Relaxed structures from a DFT study of a Si dangling bond (backed by three Si, a centre of the Pb family) near the interface of nitrided SiO2 on Si(001)

They can include metastable forms and reference structures, such as a clean host or a free molecule. Learned potentials proposed many of the starting structures, and made any amorphous part.

A periodic cell (H9N18O158Si338, net moment 1 μB), relaxed in HSE06:
523
Lattice="12.1738 12.1738 0 -12.1738 12.1738 0 0.1774 0.0424 29.7856" pbc="T T T"
O 0.737 5.75 0.162
O -7.297 9.832 0.189
O 4.875 9.832 0.19
O 0.736 17.923 0.162
Si -1.473 11.73 0.344
Si 10.701 11.729 0.347
O -4.959 14.762 0.336
O 7.215 14.765 0.339
Si -10.561 12.468 0.379
Si 1.612 12.469 0.379
Si 4.021 5.375 0.579
Si -1.407 7.879 0.616
Si -5.805 10.362 0.627
Si 6.368 10.36 0.627
Si -3.412 15.219 0.576
Si 8.763 15.219 0.577
Si 4.021 17.547 0.579
Si -1.407 20.054 0.619
O 1.286 3.397 0.667
Si -3.678 6.988 0.749
Si -8.747 9.271 0.731
Si 3.425 9.271 0.732
Si -6.394 14.085 0.68
Si 5.781 14.086 0.684
O 1.285 15.57 0.667
Si -3.678 19.163 0.753
Si 0.07 6.335 1.58
Si 0.07 18.509 1.58
Si 1.409 2.201 1.773
Si -1.231 9.88 1.819
Si -2.381 13.432 1.752
Si 9.793 13.432 1.753
Si 1.408 14.375 1.774
Si -1.23 22.054 1.823
Si -3.561 4.959 1.908
Si 3.753 7.287 1.894
Si -4.822 8.638 1.917
Si 7.351 8.639 1.919
Si -7.319 15.834 1.921
Si 4.854 15.834 1.923
Si -3.562 17.132 1.909
Si 3.754 19.46 1.894
Si -9.752 10.932 1.968
Si 2.421 10.932 1.969
Si -6.071 12.207 2.016
Si 6.103 12.206 2.016
Si -0.533 1.839 3.121
Si -1.614 5.44 3.108
Si 1.836 6.755 3.141
Si -0.534 14.013 3.121
Si -1.615 17.614 3.108
Si 1.837 18.929 3.14
Si -4.147 12.788 3.229
Si 8.026 12.787 3.23
Si -5.437 16.494 3.215
Si 6.738 16.494 3.215
Si -6.616 7.915 3.255
Si 5.557 7.915 3.256
Si -3.006 9.285 3.255
Si 9.167 9.285 3.257
Si 0.597 10.302 3.253
Si -7.936 11.639 3.309
Si 4.237 11.639 3.309
Si -9.093 15.14 3.268
Si 3.079 15.14 3.269
Si 0.599 22.476 3.255
Si 0.037 0.022 4.542
Si -1.117 3.648 4.537
Si 2.431 4.883 4.497
Si -2.317 7.328 4.455
Si 0.036 12.196 4.542
Si -4.794 14.646 4.545
Si 7.379 14.646 4.546
Si -1.118 15.823 4.538
Si 2.43 17.057 4.498
Si -2.317 19.502 4.456
Si -6.025 6.104 4.613
Si 1.25 8.508 4.597
Si -7.276 9.758 4.577
Si 4.897 9.758 4.577
Si -6.026 18.278 4.614
Si 1.251 20.681 4.598
Si -3.595 11.026 4.67
Si 8.578 11.026 4.672
Si -8.472 13.415 4.701
Si 3.701 13.415 4.702
Si -2.966 3.079 5.9
Si 0.664 4.278 5.923
Si 4.27 5.487 5.891
Si -4.145 6.723 5.877
Si -0.573 7.919 5.928
Si -9.086 9.132 5.936
Si 3.087 9.133 5.936
Si -5.451 10.378 5.947
Si 6.721 10.378 5.948
Si -2.967 15.253 5.901
Si 0.664 16.452 5.924
Si 4.27 17.662 5.891
Si -4.146 18.896 5.878
Si -0.573 20.092 5.928
Si -1.744 11.611 5.97
Si 10.43 11.611 5.969
Si -10.336 12.792 5.964
Si 1.836 12.793 5.964
Si -6.599 14.032 5.959
Si 5.574 14.032 5.959
Si 1.264 2.468 7.299
Si -3.571 4.908 7.268
Si 0.047 6.102 7.283
Si 3.692 7.301 7.283
Si -4.798 8.534 7.261
Si 7.374 8.533 7.26
Si -1.154 9.752 7.294
Si -9.699 10.955 7.292
Si 2.473 10.955 7.293
Si -6.031 12.196 7.314
Si 6.141 12.196 7.314
Si -2.368 13.442 7.293
Si 9.807 13.442 7.292
Si 1.262 14.643 7.3
Si -7.257 15.863 7.282
Si 4.916 15.864 7.282
Si -3.572 17.082 7.269
Si 0.047 18.276 7.284
Si 3.693 19.475 7.284
Si -1.154 21.926 7.293
Si -6.635 7.914 8.621
Si 5.537 7.914 8.621
Si 9.183 9.149 8.639
Si -2.991 9.15 8.641
Si -7.872 11.579 8.644
Si 4.3 11.58 8.646
Si -4.188 12.803 8.643
Si 7.985 12.802 8.64
Si -5.421 16.488 8.626
Si 6.753 16.488 8.623
Si -0.554 1.87 8.66
Si 3.096 3.069 8.651
Si -1.764 5.515 8.651
Si 1.871 6.707 8.653
Si 0.67 10.337 8.663
Si -0.555 14.044 8.662
Si 3.093 15.246 8.651
Si -1.765 17.689 8.652
Si 1.871 18.881 8.653
Si 0.671 22.511 8.661
Si -1.142 3.706 10.005
Si 2.508 4.901 10.026
Si -6.021 6.122 10.021
Si 6.15 6.123 10.022
Si -2.385 7.334 10.02
Si 1.262 8.513 10.037
Si -7.269 9.735 9.986
Si 4.902 9.735 9.987
Si -3.594 10.971 9.999
Si 8.579 10.969 9.996
Si -12.108 12.188 9.977
Si 0.063 12.188 9.979
Si -8.486 13.405 9.99
Si 3.683 13.408 9.989
Si -4.803 14.645 9.965
Si 7.368 14.643 9.961
Si -1.142 15.88 10.008
Si 2.506 17.077 10.029
Si -2.386 19.509 10.02
Si 1.262 20.688 10.036
Si -2.981 3.097 11.317
Si -5.441 10.346 11.329
Si 6.733 10.346 11.327
Si -1.748 11.571 11.332
Si 10.427 11.571 11.327
Si -6.641 14.028 11.296
Si 5.529 14.03 11.293
Si -2.979 15.274 11.323
Si 0.684 4.287 11.38
Si 4.327 5.542 11.404
Si -4.2 6.721 11.396
Si -0.572 7.931 11.403
Si 3.088 9.127 11.39
Si -10.299 12.777 11.361
Si 1.871 12.781 11.363
Si 0.681 16.465 11.384
Si 4.329 17.716 11.402
Si -4.201 18.896 11.396
Si -0.573 20.106 11.401
Si 3.09 21.3 11.387
Si -6.089 12.184 12.629
Si 6.081 12.185 12.623
Si -2.331 13.438 12.614
Si 9.841 13.435 12.607
Si 1.316 2.443 12.707
Si -3.584 4.874 12.741
Si -4.831 8.555 12.739
Si 7.342 8.556 12.739
Si -9.745 10.938 12.741
Si 2.425 10.941 12.74
Si 1.311 14.621 12.71
Si -7.185 15.85 12.675
Si 4.988 15.851 12.675
Si -3.581 17.055 12.746
Si -1.171 21.955 12.75
Si 0.045 6.094 12.752
Si 3.712 7.359 12.823
Si -1.173 9.778 12.753
Si 0.042 18.275 12.757
Si 3.715 19.533 12.82
Si -4.208 12.835 13.843
Si 7.959 12.843 13.834
Si -0.525 1.815 14.025
Si -7.899 11.555 14.03
Si 4.272 11.558 14.027
Si -0.528 14.002 14.035
Si -8.981 15.227 14.012
Si 3.189 15.233 14.011
Si -1.756 5.418 14.122
Si 1.828 6.736 14.14
Si -3.01 9.183 14.088
Si 9.162 9.203 14.084
Si -5.398 16.424 14.105
Si 6.775 16.425 14.107
Si -1.761 17.622 14.136
Si 1.83 18.916 14.137
Si -6.602 7.978 14.189
Si 5.571 7.98 14.188
Si 0.614 10.357 14.184
Si 0.615 22.528 14.184
Si -3.637 11.134 15.292
Si 8.524 11.143 15.281
Si -4.759 14.531 15.348
Si 7.416 14.53 15.347
Si 2.527 4.843 15.357
Si -2.385 7.294 15.369
Si -8.414 13.396 15.373
Si 3.76 13.4 15.367
Si 2.519 17.021 15.355
Si -2.381 19.517 15.393
Si -1.127 3.561 15.475
Si -7.207 9.88 15.541
Si 4.961 9.882 15.538
Si 0.015 12.231 15.512
Si 12.191 12.225 15.507
Si -1.131 15.756 15.485
Si -6 18.225 15.485
Si 6.166 18.222 15.487
Si 1.182 8.528 15.591
Si 1.183 20.706 15.6
Si -6.41 13.445 16.605
Si 5.762 13.447 16.602
Si 0.883 3.86 16.693
Si 4.176 5.828 16.709
Si -4.244 6.976 16.717
Si -5.542 11.216 16.677
Si 6.622 11.217 16.673
Si -2.054 12.182 16.678
Si 10.122 12.156 16.665
Si -10.31 13.084 16.727
Si 1.868 13.088 16.722
Si -2.804 14.585 16.66
Si 9.375 14.569 16.657
Si 0.883 16.039 16.701
Si 4.169 17.995 16.711
Si -4.243 19.158 16.723
Si 3.19 8.896 16.799
Si 3.196 21.066 16.798
Si -0.797 8.085 16.875
H -1.381 9.456 16.927
Si -0.712 20.076 16.878
O 3.714 7.364 17.007
O -4.932 8.484 17.012
O 7.219 8.48 17.015
O 3.716 19.534 17.008
O 1.392 2.398 17.261
O 1.393 14.573 17.255
O 0.721 4.877 17.952
O -9.861 12.139 17.993
O 2.329 12.147 17.987
H -6.585 14.004 17.972
H 5.588 14.005 17.969
O 0.747 17.035 17.978
O -3.146 15.382 18.096
O 9.035 15.378 18.087
O 4.235 5.175 18.205
N 9.966 11.276 18.191
N -2.201 11.352 18.229
O 4.221 17.34 18.206
N -4.974 10.801 18.337
N 7.186 10.801 18.333
N -9.159 9.483 18.441
N 3.013 9.491 18.442
O 0.423 10.47 18.382
O 0.417 22.612 18.358
Si -5.13 9.1 18.514
Si 7.034 9.101 18.515
Si -10.224 10.783 18.807
Si 1.96 10.801 18.813
Si -3.758 6.679 19.011
O 5.567 8.747 19.05
O -6.602 8.75 19.036
Si -3.758 18.864 19.015
Si 8.491 11.645 19.06
Si -3.691 11.67 19.079
Si -0.982 7.467 19.227
Si -0.973 10.577 19.196
Si -0.974 19.632 19.24
Si -0.974 22.723 19.181
O -3.974 13.269 19.274
O 8.242 13.252 19.252
O -4.045 8.267 19.405
O 8.131 8.28 19.402
Si 0.842 5.223 19.523
O -5.004 5.811 19.539
Si -3.789 14.87 19.495
Si 8.4 14.857 19.487
Si 0.85 17.39 19.545
O -5.011 18.008 19.547
Si -8.1 8.738 19.609
Si 4.067 8.742 19.613
Si 3.813 5.593 19.719
N -2.216 6.204 19.661
O 0.43 6.79 19.7
Si 3.818 17.759 19.725
N -2.218 18.381 19.666
O 0.435 18.958 19.724
O 3.713 7.194 19.935
O 6.922 15.435 19.872
O -5.263 15.46 19.873
O 3.731 19.362 19.938
N -1.21 9.017 20.039
N -1.201 21.179 20.046
O 2.344 4.983 20.059
O 2.351 17.158 20.088
O -0.285 4.345 20.281
O 11.338 11.697 20.339
O -0.288 16.517 20.294
O -10.212 11.027 20.403
O 1.98 11.052 20.406
O -0.827 11.698 20.378
Si -5.624 16.9 20.537
Si 6.558 16.879 20.532
O 8.775 11.139 20.578
O -3.405 11.155 20.593
Si -1.802 4.795 20.69
O 4.952 4.924 20.659
Si -1.806 16.971 20.697
O 4.961 17.079 20.652
N -2.774 3.298 20.779
N -2.783 15.476 20.787
O -8.142 9.613 20.976
O 4.028 9.612 20.983
Si -2.081 11.677 21.404
Si 10.098 11.674 21.383
Si -9.27 10.573 21.637
Si 2.91 10.583 21.642
Si -1.445 9.021 21.777
Si -1.439 21.193 21.782
O 7.327 17.139 21.937
O -4.85 17.155 21.94
O 9.836 13.072 22.044
O -2.337 13.077 22.066
O -1.681 5.325 22.236
O -2.75 8.198 22.244
O -1.684 17.507 22.242
O -2.752 20.382 22.247
O -8.71 11.932 22.302
O 3.478 11.937 22.308
Si -2.866 14.571 22.299
Si 9.316 14.567 22.29
O -1.696 10.502 22.413
O 10.498 10.509 22.398
O -0.143 8.484 22.578
O -0.145 20.65 22.59
O 2.142 9.727 22.762
O 2.146 21.885 22.759
O -4.326 14.39 23.022
O 7.859 14.391 23.02
O -6.345 12.681 23.072
O 5.841 12.684 23.079
O -1.785 2.994 23.321
O -1.799 15.179 23.331
Si -5.133 5.633 23.379
Si -5.133 17.818 23.385
Si -1.188 4.474 23.529
O 5.444 5.545 23.469
O -4.731 7.194 23.528
Si -1.192 16.655 23.534
O 5.443 17.709 23.463
O -4.731 19.378 23.537
O 0.418 4.437 23.625
Si 0.926 9.121 23.613
Si -7.877 12.481 23.558
Si 4.309 12.486 23.565
O 0.415 16.61 23.628
Si 0.931 21.289 23.618
Si -3.436 8.16 23.72
Si -3.435 20.343 23.724
O 2.893 5.253 24.01
Si -5.198 13.392 23.974
Si 6.986 13.4 23.979
O 2.892 17.425 24.01
O -8.337 13.927 24.161
O 3.847 13.932 24.164
O -3.799 9.634 24.316
O 8.376 9.645 24.315
O -4.397 4.767 24.534
O -4.396 16.947 24.536
Si 4.37 5.433 24.637
O 1.396 7.927 24.592
O 0.348 10.286 24.559
O -4.278 12.229 24.565
O 7.908 12.242 24.575
Si 4.371 17.607 24.634
O 1.399 20.097 24.6
O 0.359 22.46 24.561
Si 1.572 4.652 24.723
H -2.511 7.527 24.654
O -8.01 11.385 24.743
O 4.172 11.39 24.749
Si 1.572 16.823 24.724
H -2.508 19.713 24.658
O -1.822 5.018 24.906
O -1.822 17.203 24.912
O -1.909 11.436 25.091
O 10.274 11.435 25.088
Si -3.462 10.984 25.161
Si 8.719 10.991 25.164
O -6.001 14.125 25.217
O 6.182 14.136 25.219
Si -7.555 14.627 25.429
Si 4.626 14.633 25.433
O 4.527 6.78 25.515
O -7.515 16.247 25.468
O 4.66 16.253 25.473
O 4.53 18.958 25.505
O 1.887 3.312 25.559
Si -3.217 4.63 25.641
O 1.889 15.483 25.559
Si -3.217 16.81 25.643
Si -0.534 10.911 25.743
Si -0.526 23.084 25.743
O 1.103 5.669 25.863
O -6.821 9.388 25.913
O 5.351 9.386 25.916
O 1.103 17.838 25.866
Si 0.881 7.237 25.961
Si 0.881 19.406 25.967
O -0.689 7.422 26.244
Si -7.82 10.653 26.153
Si 4.357 10.655 26.158
O -3.131 15.32 26.27
O 9.042 15.316 26.271
O -0.688 19.593 26.25
Si -6.919 7.859 26.476
Si 5.252 7.859 26.481
O -11.848 12.045 26.503
O 0.32 12.046 26.501
O -9.198 10.006 26.724
O 2.977 10.012 26.727
O -3.825 10.772 26.721
O 8.359 10.775 26.723
O -3.484 5.648 26.843
O -5.449 7.36 26.839
O 6.723 7.363 26.844
O -3.486 17.824 26.848
O -0.929 9.863 26.898
N -8.399 14.23 26.902
N 3.781 14.232 26.904
O -0.924 22.035 26.896
Si 2.288 2.937 27.083
Si 2.291 15.109 27.083
O 1.674 7.807 27.231
O 1.675 19.974 27.237
O -2.971 8.184 27.261
Si -1.375 8.391 27.332
O -7.339 11.756 27.256
O 4.839 11.757 27.261
O -2.97 20.36 27.262
Si -1.374 20.566 27.335
Si -4.035 6.999 27.502
O -1.375 13.687 27.494
O 10.796 13.68 27.493
Si -4.036 19.176 27.506
Si -2.784 14.449 27.6
Si 9.389 14.446 27.602
O 1.153 2.012 27.72
Si 2.855 8.746 27.739
O 1.159 14.181 27.718
Si 2.857 20.916 27.739
Si 0.061 0.847 27.77
O 4.27 7.946 27.767
Si 0.061 13.021 27.768
H -4.905 13.523 27.793
H 7.267 13.523 27.817
O 4.272 20.117 27.763
N -3.94 13.228 27.865
N 8.232 13.227 27.873
O 2.329 4.233 28.077
Si -3.731 11.555 28.135
Si 8.445 11.554 28.139
Si -7.969 13.032 28.056
Si 4.208 13.034 28.059
O 2.328 16.405 28.078
O -0.851 8.093 28.816
O -0.852 20.27 28.819
O -2.646 3.313 28.853
O -2.307 11.343 28.905
O 9.867 11.339 28.91
O -2.648 15.489 28.853
O -9.229 12.612 28.986
O 2.949 12.614 28.99
O -6.833 13.66 29.022
O 5.345 13.662 29.023
O -4.218 6.772 29.076
O -4.865 10.86 29.054
O 7.308 10.856 29.053
O -4.218 18.95 29.08
H 5.1 5.623 29.202
H 5.1 17.791 29.201
O 2.57 21.361 29.25
O 2.566 9.187 29.251
N 0.21 0.119 29.356
N 0.211 12.293 29.355
Si 2.081 4.686 29.631
Si 2.08 16.859 29.631
